Relaxed point defects in Cu2SiTe2Se (Cmc21)

Each is one defect in a periodic cell, named by the atoms that it adds and removes. Nearby atoms may have rearranged, and its site needn't be the most stable one. Unless it was free, the lattice is the bulk crystal's, which may come from another functional.

One interstitial C atom (CCu16Se8Si8Te16, charge +2), loosely relaxed in r2SCAN:
49
Lattice="0 -7.0228 6.6955 0 -7.0228 -6.6955 12.3274 0 0" pbc="T T T"
Te 10.207 -5.865 -4.303
Te 2.057 -5.807 -4.288
Te 4.15 -9.31 -4.162
Te 8.227 -9.323 -4.168
Se 6.136 -5.916 -4.249
Se 0.061 -9.3 -4.067
Si 12.277 -4.622 -3.7
Si 6.189 -8.111 -3.382
Cu 8.068 -4.755 -3.383
Cu 2.047 -8.168 -3.31
Cu 10.379 -8.207 -3.315
Cu 4.212 -4.75 -3.343
Se 11.986 -5.177 -1.391
Te 4.146 -11.713 -0.866
Se 0.001 -11.599 -0.93
Se 6.171 -8.143 -0.903
Se 6.204 -1.116 -0.889
Te 8.189 -11.771 -0.827
Te 10.206 -8.3 -0.796
Te 2.092 -8.118 -0.769
Te 4.068 -4.704 -0.798
Te 8.111 -4.705 -0.833
Te 10.417 -1.366 -0.8
Te 2.092 -1.221 -0.806
Cu 10.401 -12.93 -0.145
Cu 1.951 -12.793 -0.125
Si 0.014 -9.369 -0.074
Si 6.156 -12.972 -0.03
Cu 8.033 -9.363 0.047
Cu 4.24 -9.298 0.007
Si 6.102 -5.965 -0.021
Cu 1.729 -5.64 0.032
C 0.474 -4.214 -0.042
Cu 4.281 -2.264 -0.015
Cu 8.15 -2.265 -0.008
Cu 10.157 -5.903 0.078
Si 0.146 -2.454 0.237
Se 0.01 -9.384 2.344
Se 6.155 -5.935 2.446
Te 4.128 -9.335 2.547
Te 8.222 -9.327 2.571
Te 2.047 -5.819 2.583
Te 10.286 -5.795 2.599
Cu 10.441 -8.26 3.35
Si 6.173 -8.126 3.332
Cu 4.247 -4.724 3.305
Cu 8.06 -4.73 3.334
Si 0.001 -4.528 3.322
Cu 1.932 -8.275 3.358

One interstitial C atom (CCu16Se8Si8Te16), loosely relaxed in r2SCAN:
49
Lattice="0 -7.0228 6.6955 0 -7.0228 -6.6955 12.3274 0 0" pbc="T T T"
Se 12.324 -9.441 -4.364
Te 8.21 -9.288 -4.16
Se 6.121 -5.883 -4.224
Te 10.272 -5.771 -4.152
Te 4.124 -9.283 -4.136
Te 1.883 -5.676 -4.088
Cu 1.884 -8.185 -3.407
Cu 10.455 -8.235 -3.383
Si 6.173 -8.082 -3.387
Cu 8.073 -4.723 -3.396
Cu 4.149 -4.754 -3.339
Si 12.146 -4.422 -3.124
C 11.974 -4.099 -1.259
Se 12.282 -11.617 -0.901
Te 2.16 -8.509 -0.854
Se 6.201 -8.112 -0.896
Se 0.368 -5.816 -0.865
Te 8.194 -4.638 -0.857
Se 6.151 -1.098 -0.882
Te 8.221 -11.743 -0.826
Te 10.278 -8.216 -0.842
Te 4.18 -4.745 -0.781
Te 1.983 -1.274 -0.761
Te 10.252 -1.139 -0.85
Te 4.12 -11.807 -0.725
Si 12.214 -2.56 -0.267
Cu 10.5 -5.508 -0.238
Si 6.185 -12.959 0.003
Cu 10.412 -12.795 0.016
Si 0.004 -9.445 0.016
Cu 8.097 -9.307 0.007
Si 6.227 -5.936 0.01
Cu 4.225 -2.292 0.014
Cu 8.092 -2.209 -0.002
Cu 1.837 -12.85 0.061
Cu 4.399 -9.382 0.08
Cu 2.373 -6.171 0.267
Se 12.265 -9.325 2.43
Te 10.302 -5.723 2.421
Te 8.193 -9.287 2.537
Se 6.172 -5.89 2.477
Te 4.127 -9.315 2.598
Te 2.096 -5.821 2.74
Si 6.159 -8.087 3.34
Cu 10.36 -8.118 3.299
Cu 8.108 -4.725 3.33
Si 0.002 -4.546 3.289
Cu 1.907 -8.295 3.4
Cu 4.292 -4.674 3.423

One interstitial C atom (CCu16Se8Si8Te16, charge -2), loosely relaxed in r2SCAN:
49
Lattice="0 -7.0228 6.6955 0 -7.0228 -6.6955 12.3274 0 0" pbc="T T T"
Si 6.031 -8.1 -4.8
Te 8.134 -9.356 -4.186
Se 12.282 -9.433 -4.196
Te 2.002 -5.783 -4.068
Se 6.019 -5.798 -4.106
Te 10.262 -5.824 -4.149
Te 4.07 -9.343 -3.849
Cu 8.07 -4.763 -3.357
Cu 1.834 -8.211 -3.274
Cu 10.339 -8.249 -3.345
Si 12.274 -4.594 -3.324
Cu 4.129 -4.674 -3.131
Se 7.003 -1.305 -1.24
Se 6.048 -8.084 -0.869
Te 8.023 -11.76 -0.764
Se 12.248 -11.628 -0.844
Te 10.229 -8.264 -0.793
Te 8.217 -5.012 -0.84
Se 0.013 -4.594 -0.84
Te 10.41 -1.224 -0.795
Te 3.992 -11.642 -0.741
Te 1.988 -8.175 -0.731
Te 2.089 -1.151 -0.744
Te 4.215 -4.53 -0.603
Cu 7.946 -9.288 -0.052
Cu 10.268 -12.789 -0.003
Si 12.281 -9.417 0.002
Cu 2.004 -5.686 0.027
Si 0.092 -2.398 0.025
Cu 1.848 -12.763 0.087
Cu 4.208 -9.224 0.093
Si 6.115 -6.054 0.067
Cu 10.467 -5.84 0.067
Cu 8.593 -2.755 0.085
C 5.816 -0.625 0.118
Si 5.932 -12.848 0.223
Cu 4.257 -1.912 0.289
Te 8.241 -9.392 2.463
Se 12.323 -9.427 2.49
Se 6.126 -5.996 2.517
Te 4.071 -9.326 2.625
Te 1.992 -5.792 2.583
Te 10.23 -5.804 2.602
Cu 10.385 -8.265 3.347
Si 6.199 -8.231 3.33
Cu 1.89 -8.216 3.418
Cu 4.236 -4.823 3.423
Cu 7.987 -4.754 3.387
Si 12.281 -4.601 3.376

One interstitial C atom (CCu16Se8Si8Te16, charge -1, atomic moments summing to 0.7 μB), loosely relaxed in r2SCAN:
49
Lattice="0 -7.0228 6.6955 0 -7.0228 -6.6955 12.3274 0 0" pbc="T T T"
Si 6.062 -8.089 -4.759
Se 12.301 -9.44 -4.199
Te 8.171 -9.347 -4.188
Te 1.999 -5.787 -4.075
Se 6.015 -5.791 -4.071
Te 10.255 -5.83 -4.147
Te 4.083 -9.36 -3.898
Cu 8.074 -4.761 -3.352
Cu 1.852 -8.218 -3.282
Cu 10.377 -8.249 -3.344
Si 12.268 -4.602 -3.332
Cu 4.112 -4.649 -3.129
Se 6.965 -1.315 -1.203
Se 6.04 -8.061 -0.875
Se 0.01 -4.596 -0.852
Te 8.017 -11.767 -0.766
Se 12.246 -11.627 -0.839
Te 10.219 -8.269 -0.796
Te 8.231 -4.995 -0.835
Te 10.425 -1.207 -0.794
Te 3.987 -11.639 -0.747
Te 1.986 -8.183 -0.739
Te 2.111 -1.144 -0.749
Te 4.175 -4.557 -0.596
Cu 7.921 -9.289 -0.051
Cu 10.271 -12.785 0.001
Si 12.272 -9.417 0.001
Cu 1.975 -5.715 0.042
Si 0.106 -2.406 0.013
Cu 1.846 -12.757 0.079
Cu 4.213 -9.217 0.078
Si 6.135 -6.033 0.086
Cu 10.475 -5.854 0.067
Cu 8.58 -2.722 0.07
Cu 4.336 -2.016 0.195
C 5.813 -0.61 0.164
Si 5.925 -12.828 0.256
Te 8.228 -9.388 2.47
Se 12.305 -9.431 2.483
Se 6.131 -5.989 2.527
Te 4.056 -9.319 2.614
Te 1.986 -5.801 2.594
Te 10.22 -5.798 2.602
Cu 10.377 -8.262 3.348
Si 6.183 -8.227 3.327
Cu 1.872 -8.22 3.416
Cu 4.233 -4.823 3.418
Cu 7.989 -4.733 3.387
Si 12.278 -4.602 3.381

One interstitial C atom (CCu16Se8Si8Te16, charge +1, atomic moments summing to 0.8 μB), loosely relaxed in r2SCAN:
49
Lattice="0 -7.0228 6.6955 0 -7.0228 -6.6955 12.3274 0 0" pbc="T T T"
Te 2.098 -5.823 -4.341
Te 10.239 -5.836 -4.33
Te 4.132 -9.294 -4.169
Te 8.21 -9.279 -4.189
Se 6.163 -5.911 -4.245
Se 0.01 -9.338 -4.081
Si 0.008 -4.549 -3.854
Si 6.17 -8.102 -3.378
Cu 1.992 -8.175 -3.311
Cu 10.355 -8.184 -3.29
Cu 4.227 -4.751 -3.342
Cu 8.105 -4.752 -3.346
Se 12.278 -5.268 -1.632
Se 0.003 -11.603 -0.894
Se 6.161 -8.145 -0.91
Se 6.167 -1.109 -0.889
Te 4.149 -11.726 -0.838
Te 8.194 -11.735 -0.849
Te 2.086 -8.129 -0.765
Te 8.228 -4.765 -0.794
Te 4.092 -4.748 -0.786
Te 1.981 -1.375 -0.807
Te 10.361 -1.376 -0.792
Te 10.246 -8.124 -0.746
Cu 1.965 -12.91 -0.185
Cu 10.375 -12.915 -0.176
Si 0 -9.339 -0.102
Si 6.17 -12.956 -0.027
Cu 4.238 -9.298 0.01
Cu 8.088 -9.303 0.006
Si 6.155 -5.955 -0.047
Cu 4.245 -2.293 -0.02
Cu 8.096 -2.3 -0.039
Cu 1.643 -5.648 0.147
C 0.017 -4.464 0.084
Cu 10.66 -5.595 0.191
Si 0.016 -2.621 0.223
Se 12.325 -9.314 2.305
Se 6.154 -5.932 2.431
Te 8.203 -9.325 2.547
Te 4.132 -9.327 2.556
Te 2.051 -5.797 2.652
Te 10.25 -5.781 2.683
Si 6.166 -8.114 3.338
Cu 4.289 -4.704 3.331
Cu 8.003 -4.671 3.32
Cu 1.933 -8.275 3.352
Cu 10.404 -8.263 3.36
Si 12.324 -4.54 3.39

One interstitial Co atom (CoCu16Se8Si8Te16, charge +3, atomic moments summing to 3.5 μB), loosely relaxed in r2SCAN:
49
Lattice="0 -7.0228 6.6955 0 -7.0228 -6.6955 12.3274 0 0" pbc="T T T"
Se 12.311 -9.435 -4.21
Se 6.149 -5.955 -4.203
Te 4.077 -9.327 -4.128
Te 8.207 -9.326 -4.142
Te 2.047 -5.806 -4.122
Te 10.273 -5.821 -4.122
Si 6.146 -8.179 -3.354
Cu 10.391 -8.255 -3.325
Cu 1.898 -8.241 -3.314
Cu 8.076 -4.778 -3.309
Cu 4.248 -4.744 -3.31
Si 12.319 -4.625 -3.319
Se 12.322 -11.652 -0.856
Se 6.143 -8.092 -0.877
Te 4.093 -11.733 -0.757
Te 8.209 -11.736 -0.767
Te 1.991 -8.205 -0.784
Te 10.297 -8.214 -0.784
Te 4.097 -4.709 -0.773
Te 8.211 -4.727 -0.772
Se 12.31 -4.615 -0.848
Te 2.034 -1.215 -0.791
Te 10.258 -1.208 -0.771
Se 6.146 -1.078 -0.818
Cu 1.888 -12.84 0.047
Cu 10.424 -12.834 0.046
Si 12.309 -9.47 0.028
Cu 4.155 -9.251 0.013
Cu 8.129 -9.25 0.016
Si 6.148 -5.893 0.026
Cu 1.901 -5.769 0.033
Cu 10.406 -5.802 0.049
Si 12.314 -2.416 0.011
Cu 4.234 -2.284 0.035
Cu 8.056 -2.287 0.024
Si 6.156 -12.887 0.056
Co 6.141 -10.346 0.948
Se 12.306 -9.458 2.485
Se 6.153 -5.893 2.515
Te 4.133 -9.313 2.603
Te 8.168 -9.332 2.596
Te 2.042 -5.803 2.567
Te 10.26 -5.812 2.583
Cu 1.821 -8.219 3.378
Cu 10.455 -8.234 3.398
Si 6.157 -8.06 3.446
Cu 4.225 -4.722 3.391
Cu 8.083 -4.718 3.387
Si 12.316 -4.61 3.365

One interstitial Co atom (CoCu16Se8Si8Te16, charge +1, atomic moments summing to 2 μB), loosely relaxed in r2SCAN:
49
Lattice="0 -7.0228 6.6955 0 -7.0228 -6.6955 12.3274 0 0" pbc="T T T"
Co 4.481 -6.515 -5.515
Se 12.289 -9.45 -4.232
Te 4.126 -9.173 -4.152
Te 8.158 -9.332 -4.149
Te 1.977 -5.85 -4.11
Te 10.301 -5.823 -4.142
Se 6.215 -5.908 -3.999
Cu 10.366 -8.271 -3.358
Si 12.277 -4.541 -3.356
Cu 1.836 -8.302 -3.303
Cu 4.199 -4.857 -3.316
Cu 8.17 -4.658 -3.32
Si 6.204 -8.085 -3.212
Se 6.234 -1.19 -1.095
Se 0.025 -11.673 -0.873
Te 4.096 -11.716 -0.914
Se 12.296 -4.638 -0.896
Te 8.203 -11.784 -0.802
Te 10.281 -8.276 -0.818
Te 2.026 -8.241 -0.79
Se 6.139 -8.163 -0.794
Te 8.208 -4.771 -0.784
Te 2.015 -1.245 -0.845
Te 10.286 -1.23 -0.777
Te 4.102 -4.66 -0.746
Si 6.143 -13.061 -0.259
Cu 1.995 -12.87 0.028
Cu 10.422 -12.834 0.014
Si 12.316 -9.47 -0.022
Cu 4.199 -9.333 0.013
Cu 8.097 -9.348 -0.021
Si 6.133 -5.92 -0.02
Cu 1.906 -5.783 -0.016
Cu 10.407 -5.849 0.02
Si 12.313 -2.456 -0.004
Cu 8.1 -2.336 -0.004
Cu 4.292 -2.104 -0.004
Se 12.319 -9.395 2.447
Se 6.141 -5.926 2.418
Te 4.097 -9.408 2.534
Te 8.239 -9.3 2.5
Te 2.008 -5.806 2.52
Te 10.272 -5.816 2.562
Si 6.148 -8.173 3.197
Cu 4.191 -4.699 3.193
Cu 1.949 -8.244 3.305
Cu 8.066 -4.752 3.345
Si 12.308 -4.616 3.345
Cu 10.417 -8.233 3.384

One interstitial Co atom (CoCu16Se8Si8Te16, charge -1), loosely relaxed in r2SCAN:
49
Lattice="0 -7.0228 6.6955 0 -7.0228 -6.6955 12.3274 0 0" pbc="T T T"
Co 4.907 -6.962 -4.904
Se 12.264 -9.443 -4.273
Te 2.151 -5.894 -4.209
Te 10.375 -5.815 -4.178
Te 4.061 -9.27 -4.11
Te 8.149 -9.345 -4.144
Se 6.384 -5.61 -3.806
Cu 10.35 -8.26 -3.388
Si 6.209 -7.923 -3.432
Si 0.096 -4.618 -3.417
Cu 1.812 -8.301 -3.333
Cu 4.235 -4.776 -3.271
Cu 8.428 -4.497 -3.252
Se 6.179 -1.204 -1.123
Se 6.09 -8.131 -0.95
Te 4.08 -11.772 -0.944
Se 12.272 -11.654 -0.9
Se 12.293 -4.635 -0.922
Te 1.992 -1.22 -0.875
Te 2.006 -8.25 -0.82
Te 10.232 -8.278 -0.844
Te 10.262 -1.218 -0.802
Te 8.015 -11.869 -0.732
Te 8.219 -4.725 -0.729
Te 4.083 -4.63 -0.712
Cu 1.922 -12.815 -0.06
Si 12.283 -9.453 -0.055
Cu 4.211 -9.38 -0.054
Cu 8.001 -9.374 -0.096
Si 6.123 -5.942 -0.069
Si 12.303 -2.445 -0.062
Si 5.943 -13.199 0.042
Cu 10.306 -12.797 -0.028
Cu 10.405 -5.858 0.014
Cu 1.889 -5.799 -0.041
Cu 8.059 -2.284 0.004
Cu 4.263 -2.067 0.075
Se 12.32 -9.435 2.408
Te 8.259 -9.221 2.427
Se 6.143 -5.929 2.393
Te 4.103 -9.375 2.479
Te 1.987 -5.811 2.498
Te 10.257 -5.803 2.561
Si 6.155 -8.158 3.208
Cu 4.213 -4.783 3.23
Cu 1.925 -8.262 3.275
Si 12.295 -4.597 3.317
Cu 10.449 -8.229 3.362
Cu 8.032 -4.766 3.416

One interstitial Co atom (CoCu16Se8Si8Te16, atomic moments summing to 1.1 μB), loosely relaxed in r2SCAN:
49
Lattice="0 -7.0228 6.6955 0 -7.0228 -6.6955 12.3274 0 0" pbc="T T T"
Co 4.971 -7.069 -4.997
Se 12.286 -9.43 -4.277
Te 2.082 -5.818 -4.192
Te 10.374 -5.825 -4.174
Te 4.081 -9.316 -4.101
Te 8.151 -9.317 -4.147
Se 6.399 -5.709 -3.829
Cu 1.846 -8.253 -3.37
Cu 10.371 -8.271 -3.37
Si 0.041 -4.574 -3.391
Si 6.199 -7.989 -3.311
Cu 4.268 -4.84 -3.306
Cu 8.403 -4.527 -3.263
Se 6.196 -1.187 -1.123
Te 4.028 -11.739 -0.959
Se 12.258 -11.65 -0.91
Se 6.081 -8.148 -0.865
Se 12.284 -4.627 -0.921
Te 2.003 -1.208 -0.853
Te 10.24 -8.265 -0.832
Te 1.998 -8.235 -0.837
Te 10.271 -1.21 -0.804
Te 8.031 -11.838 -0.75
Te 8.209 -4.726 -0.74
Te 4.085 -4.633 -0.735
Si 5.933 -13.126 -0.073
Cu 1.888 -12.803 -0.051
Si 12.285 -9.454 -0.06
Cu 8.029 -9.367 -0.074
Cu 1.885 -5.786 -0.056
Si 12.309 -2.432 -0.055
Cu 10.303 -12.801 -0.022
Cu 4.169 -9.366 -0.022
Si 6.118 -5.929 -0.05
Cu 10.4 -5.846 0.02
Cu 8.071 -2.283 0.001
Cu 4.302 -2.085 0.071
Se 12.319 -9.414 2.416
Se 6.161 -5.931 2.397
Te 4.103 -9.399 2.502
Te 8.255 -9.238 2.451
Te 1.975 -5.827 2.483
Te 10.261 -5.785 2.561
Si 6.145 -8.165 3.196
Cu 4.201 -4.84 3.224
Cu 1.936 -8.264 3.299
Si 12.301 -4.589 3.314
Cu 10.442 -8.21 3.36
Cu 8.044 -4.741 3.399

One interstitial Co atom (CoCu16Se8Si8Te16, charge +2, atomic moments summing to 2.7 μB), relaxed in r2SCAN:
49
Lattice="0 -7.0228 6.6955 0 -7.0228 -6.6955 12.3274 0 0" pbc="T T T"
Co 3.16 -7.499 -5.48
Se 6.185 -5.909 -4.257
Se 0.012 -9.415 -4.23
Te 8.23 -9.33 -4.164
Te 10.247 -5.837 -4.164
Te 4.214 -9.37 -4.112
Te 2.044 -5.637 -4.09
Cu 1.957 -8.203 -3.368
Cu 10.424 -8.257 -3.329
Si 6.268 -8.066 -3.325
Cu 4.336 -4.683 -3.335
Cu 8.076 -4.717 -3.338
Si 12.186 -4.559 -3.344
Se 12.312 -11.652 -0.892
Se 6.165 -8.133 -0.871
Se 12.29 -4.658 -0.889
Te 1.949 -1.28 -0.898
Se 6.179 -1.111 -0.92
Te 4.129 -11.772 -0.791
Te 8.21 -11.731 -0.82
Te 2.04 -8.244 -0.829
Te 10.285 -8.244 -0.795
Te 4.122 -4.748 -0.809
Te 8.205 -4.725 -0.801
Te 10.266 -1.204 -0.801
Si 6.206 -12.969 -0.044
Cu 1.883 -12.809 -0.012
Cu 10.389 -12.818 -0.004
Si 12.32 -9.446 -0.042
Cu 4.235 -9.313 -0.022
Cu 8.084 -9.305 0.004
Si 6.183 -5.932 -0.012
Cu 1.908 -5.808 -0.04
Cu 10.382 -5.819 0.028
Si 12.23 -2.484 0.011
Cu 4.261 -2.327 -0.036
Cu 8.076 -2.287 -0.009
Se 0.009 -9.414 2.44
Te 4.16 -9.302 2.52
Te 8.228 -9.313 2.536
Se 6.181 -5.9 2.452
Te 2.022 -5.793 2.498
Te 10.292 -5.817 2.566
Cu 1.964 -8.226 3.223
Si 6.201 -8.099 3.305
Cu 8.101 -4.734 3.339
Si 12.32 -4.602 3.327
Cu 10.431 -8.256 3.355
Cu 4.212 -4.861 3.372
